Relaxed surfaces of NaZn5Cu4Sn2 (P4/mbm)

Miller indices refer to the conventional cell with roughly a = 8.5 Å, c = 5.1 Å. A slab's termination, or an adsorbate's site, needn't be the most stable one. Unless it was free, the lattice is the bulk crystal's, which may come from another functional.

A (001) slab with H added as an adsorbate (16 Cu, 1 H, 4 Na, 8 Sn and 20 Zn atoms), relaxed in RPBE with the first 27 atoms held:
49
Lattice="8.8701 0 0 0 8.8701 0 0 0 25.2728" pbc="T T F"
Na 4.435 4.435 6.102
Sn 1.031 3.3 6.211
Sn 7.839 5.57 6.211
Cu 7.358 2.976 7.509
Cu 1.512 5.894 7.509
Cu 2.748 1.746 7.657
Cu 6.122 7.124 7.657
Zn 4.435 0 8.277
Zn 6.986 0.587 8.535
Zn 1.884 8.283 8.535
Zn 5.044 2.545 8.616
Zn 3.826 6.325 8.616
Zn 0.452 1.668 8.673
Zn 8.418 7.202 8.673
Zn 2.734 3.967 8.797
Zn 6.136 4.903 8.797
Zn 0 4.435 8.869
Cu 3.008 1.424 10.11
Cu 7.338 2.875 10.142
Cu 1.532 5.995 10.142
Cu 5.863 7.446 10.11
Na 0 0 11.341
Sn 1.175 3.24 11.339
Sn 7.696 5.63 11.339
Sn 5.61 1.195 11.434
Na 4.435 4.435 11.432
Sn 3.261 7.675 11.434
Cu 2.913 1.525 12.619
Cu 5.954 7.333 12.629
Cu 7.417 2.984 12.743
Cu 1.407 5.833 12.682
Zn 4.404 8.841 13.923
Zn 7.137 0.47 14.016
Zn 0.583 1.899 14.042
Zn 1.665 8.352 13.962
Zn 4.876 2.749 14.135
Zn 6.335 4.995 14.118
Zn 3.941 6.054 14.094
Zn 8.244 6.897 14.215
Zn 2.454 3.828 14.294
Cu 2.864 1.432 15.236
Zn 8.824 4.401 15.185
Cu 1.662 6.157 15.163
Cu 5.913 7.361 15.247
Cu 7.153 2.652 15.285
H 7.973 3.44 16.448
Sn 5.368 1.083 16.624
Sn 3.373 7.692 16.577
Na 0.012 0.109 16.675

A (001) slab with H added as an adsorbate (16 Cu, 1 H, 4 Na, 8 Sn and 20 Zn atoms), relaxed in RPBE with the first 27 atoms held:
49
Lattice="8.8701 0 0 0 8.8701 0 0 0 25.2728" pbc="T T F"
Na 4.435 4.435 6.102
Sn 1.031 3.3 6.211
Sn 7.839 5.57 6.211
Cu 7.358 2.976 7.509
Cu 1.512 5.894 7.509
Cu 2.748 1.746 7.657
Cu 6.122 7.124 7.657
Zn 4.435 0 8.277
Zn 6.986 0.587 8.535
Zn 1.884 8.283 8.535
Zn 5.044 2.545 8.616
Zn 3.826 6.325 8.616
Zn 0.452 1.668 8.673
Zn 8.418 7.202 8.673
Zn 2.734 3.967 8.797
Zn 6.136 4.903 8.797
Zn 0 4.435 8.869
Cu 3.008 1.424 10.11
Cu 7.338 2.875 10.142
Cu 1.532 5.995 10.142
Cu 5.863 7.446 10.11
Na 0 0 11.341
Sn 1.175 3.24 11.339
Sn 7.696 5.63 11.339
Sn 5.61 1.195 11.434
Na 4.435 4.435 11.432
Sn 3.261 7.675 11.434
Cu 2.93 1.507 12.629
Cu 7.49 2.982 12.654
Cu 1.405 5.889 12.67
Cu 6.002 7.321 12.659
Zn 7.149 0.52 13.881
Zn 1.729 8.403 14.032
Zn 4.46 8.83 13.972
Zn 4.905 2.744 14.061
Zn 6.354 4.989 14.105
Zn 0.634 1.881 14.172
Zn 2.594 3.858 14.23
Zn 4.066 6.112 14.162
Zn 8.299 7.003 14.288
Zn 0.042 4.424 14.456
Cu 7.208 2.686 15.122
Cu 1.766 6.156 15.114
Cu 2.931 1.488 15.258
Cu 6.03 7.442 15.334
H 7.448 7.136 16.041
Sn 5.394 1.258 16.575
Sn 3.421 7.763 16.625
Na 8.805 0.124 16.724

A (001) slab (16 Cu, 4 Na, 8 Sn and 20 Zn atoms), relaxed in RPBE with the first 27 atoms held:
48
Lattice="8.8701 0 0 0 8.8701 0 0 0 25.2728" pbc="T T F"
Na 4.435 4.435 6.102
Sn 1.031 3.3 6.211
Sn 7.839 5.57 6.211
Cu 7.358 2.976 7.509
Cu 1.512 5.894 7.509
Cu 2.748 1.746 7.657
Cu 6.122 7.124 7.657
Zn 4.435 0 8.277
Zn 6.986 0.587 8.535
Zn 1.884 8.283 8.535
Zn 5.044 2.545 8.616
Zn 3.826 6.325 8.616
Zn 0.452 1.668 8.673
Zn 8.418 7.202 8.673
Zn 2.734 3.967 8.797
Zn 6.136 4.903 8.797
Zn 0 4.435 8.869
Cu 3.008 1.424 10.11
Cu 7.338 2.875 10.142
Cu 1.532 5.995 10.142
Cu 5.863 7.446 10.11
Na 0 0 11.341
Sn 1.175 3.24 11.339
Sn 7.696 5.63 11.339
Sn 5.61 1.195 11.434
Na 4.435 4.435 11.432
Sn 3.261 7.675 11.434
Cu 2.909 1.549 12.63
Cu 5.961 7.319 12.63
Cu 7.442 3.005 12.67
Cu 1.427 5.863 12.671
Zn 4.435 8.869 13.92
Zn 7.161 0.468 13.982
Zn 1.709 8.398 13.983
Zn 4.889 2.752 14.107
Zn 3.979 6.116 14.108
Zn 0.615 1.89 14.167
Zn 2.554 3.847 14.247
Zn 6.315 5.022 14.247
Zn 8.254 6.977 14.166
Zn 8.869 4.433 14.477
Cu 7.187 2.688 15.136
Cu 1.681 6.177 15.137
Cu 2.924 1.457 15.279
Cu 5.946 7.41 15.279
Sn 5.466 1.133 16.59
Sn 3.402 7.733 16.591
Na 8.869 8.866 16.681
